Relaxed structures from a DFT study of Zn at the (11-22)[1-100] symmetric tilt grain boundary in hcp Ru

They can include metastable forms and reference structures, such as a clean host or a free molecule. Learned potentials proposed many of the starting structures, and made any amorphous part.

A slab (Ru175Zn, net moment 0.9 μB), relaxed in r2SCAN with the first 24 atoms held:
176
Lattice="9.3673 5.0477 0 0 10.0955 0 0 0 36.82" pbc="T T F"
Ru 3.11 3.058 16.586
Ru 3.917 5.582 16.586
Ru 8.601 5.582 16.586
Ru 3.11 8.106 16.586
Ru 7.793 8.106 16.586
Ru 3.917 10.629 16.586
Ru 8.601 10.63 16.586
Ru 7.793 13.153 16.586
Ru 0.765 2.327 17.836
Ru 1.579 4.851 17.836
Ru 6.262 4.851 17.836
Ru 0.765 7.375 17.836
Ru 5.448 7.375 17.836
Ru 1.579 9.899 17.836
Ru 6.262 9.899 17.836
Ru 5.448 12.423 17.836
Ru 3.112 3.066 19.086
Ru 3.915 5.59 19.086
Ru 8.599 5.59 19.086
Ru 3.112 8.114 19.086
Ru 7.795 8.114 19.086
Ru 3.915 10.637 19.086
Ru 8.599 10.637 19.086
Ru 7.795 13.161 19.086
Ru 1.54 1.993 6.497
Ru 0.804 4.512 6.497
Ru 5.488 4.512 6.497
Ru 1.54 7.04 6.497
Ru 6.223 7.04 6.497
Ru 0.804 9.56 6.497
Ru 5.488 9.56 6.497
Ru 6.223 12.088 6.497
Ru 3.142 3.807 7.473
Ru 3.887 6.331 7.472
Ru 8.57 6.331 7.472
Ru 3.142 8.855 7.473
Ru 7.825 8.855 7.473
Ru 3.887 11.379 7.472
Ru 8.57 11.379 7.472
Ru 7.825 13.903 7.473
Ru 0.764 3.06 8.645
Ru 5.447 3.06 8.645
Ru 1.58 5.585 8.644
Ru 6.264 5.585 8.644
Ru 0.764 8.108 8.645
Ru 5.447 8.108 8.645
Ru 1.58 10.633 8.644
Ru 6.264 10.633 8.644
Ru 3.132 2.359 9.763
Ru 3.895 4.882 9.761
Ru 8.579 4.882 9.761
Ru 3.132 7.407 9.763
Ru 7.815 7.406 9.763
Ru 3.895 9.93 9.761
Ru 8.579 9.93 9.761
Ru 7.815 12.454 9.763
Ru 0.779 1.607 10.931
Ru 1.565 4.131 10.931
Ru 6.248 4.131 10.931
Ru 0.779 6.655 10.931
Ru 5.463 6.655 10.931
Ru 1.565 9.179 10.931
Ru 6.249 9.178 10.931
Ru 5.463 11.703 10.931
Ru 3.905 3.428 12.053
Ru 3.122 5.951 12.052
Ru 7.806 5.951 12.052
Ru 3.905 8.475 12.053
Ru 8.589 8.475 12.053
Ru 3.122 10.999 12.052
Ru 7.806 10.999 12.052
Ru 8.589 13.523 12.053
Ru 1.561 2.684 13.21
Ru 0.783 5.208 13.21
Ru 5.466 5.208 13.21
Ru 1.561 7.732 13.21
Ru 6.245 7.731 13.21
Ru 0.783 10.256 13.21
Ru 5.466 10.256 13.21
Ru 6.245 12.779 13.21
Ru 3.119 4.49 14.332
Ru 7.803 4.49 14.332
Ru 3.91 7.013 14.333
Ru 8.593 7.013 14.333
Ru 3.119 9.537 14.332
Ru 7.803 9.537 14.332
Ru 3.91 12.061 14.333
Ru 8.593 12.06 14.333
Ru 1.58 1.245 15.513
Ru 0.765 3.768 15.511
Ru 5.448 3.768 15.511
Ru 1.58 6.293 15.513
Ru 6.263 6.293 15.513
Ru 0.765 8.816 15.511
Ru 5.448 8.816 15.511
Ru 6.263 11.34 15.513
Ru 1.581 1.254 20.162
Ru 0.763 3.776 20.163
Ru 5.446 3.776 20.165
Ru 1.581 6.302 20.161
Ru 6.265 6.302 20.161
Ru 0.762 8.824 20.164
Ru 5.447 8.825 20.163
Ru 6.264 11.349 20.163
Ru 3.121 4.499 21.343
Ru 7.805 4.498 21.343
Ru 3.909 7.021 21.341
Ru 8.592 7.02 21.341
Ru 3.122 9.546 21.346
Ru 7.804 9.545 21.343
Ru 3.908 12.067 21.342
Ru 8.592 12.068 21.341
Ru 1.563 2.692 22.46
Ru 0.783 5.217 22.46
Ru 5.466 5.217 22.461
Ru 1.563 7.743 22.461
Ru 6.245 7.741 22.463
Ru 0.782 10.266 22.462
Ru 5.466 10.264 22.465
Ru 6.248 12.788 22.461
Ru 3.907 3.423 23.619
Ru 3.123 5.952 23.615
Ru 7.805 5.951 23.619
Ru 3.908 8.477 23.618
Ru 8.59 8.474 23.619
Ru 3.123 11.002 23.619
Ru 7.807 10.999 23.618
Ru 8.592 13.522 23.618
Ru 6.245 9.201 24.747
Ru 0.786 1.629 24.756
Ru 1.559 4.155 24.752
Ru 6.243 4.152 24.758
Ru 0.782 6.68 24.752
Ru 5.468 6.67 24.76
Ru 1.562 9.204 24.751
Ru 5.468 11.728 24.752
Ru 3.123 2.352 25.895
Ru 3.91 4.872 25.881
Ru 8.59 4.866 25.89
Ru 3.123 7.397 25.886
Ru 7.807 7.391 25.894
Ru 3.905 9.926 25.906
Ru 8.592 9.915 25.886
Ru 7.804 12.439 25.888
Ru 1.554 5.616 27.042
Ru 6.25 5.613 27.05
Ru 0.79 8.132 27.047
Ru 0.79 3.092 27.051
Ru 5.463 3.09 27.057
Ru 5.477 8.129 27.051
Ru 1.56 10.67 27.063
Ru 6.238 10.664 27.054
Ru 3.107 3.823 28.145
Ru 3.918 6.3 28.171
Ru 8.626 6.318 28.182
Ru 3.111 8.824 28.162
Ru 7.791 8.839 28.169
Ru 3.928 11.343 28.16
Ru 8.595 11.368 28.178
Ru 7.797 13.901 28.173
Ru 5.468 4.536 29.34
Ru 0.798 4.552 29.324
Ru 1.542 7.056 29.339
Ru 6.229 7.057 29.339
Ru 0.815 9.579 29.348
Ru 5.496 9.577 29.345
Ru 6.264 12.088 29.308
Ru 1.519 2.011 29.356
Ru 3.126 5.244 30.316
Ru 7.833 5.244 30.327
Ru 3.895 7.763 30.3
Ru 8.562 7.781 30.32
Ru 3.135 10.256 30.318
Ru 7.841 10.292 30.328
Ru 8.583 12.828 30.325
Zn 3.934 2.673 30.428
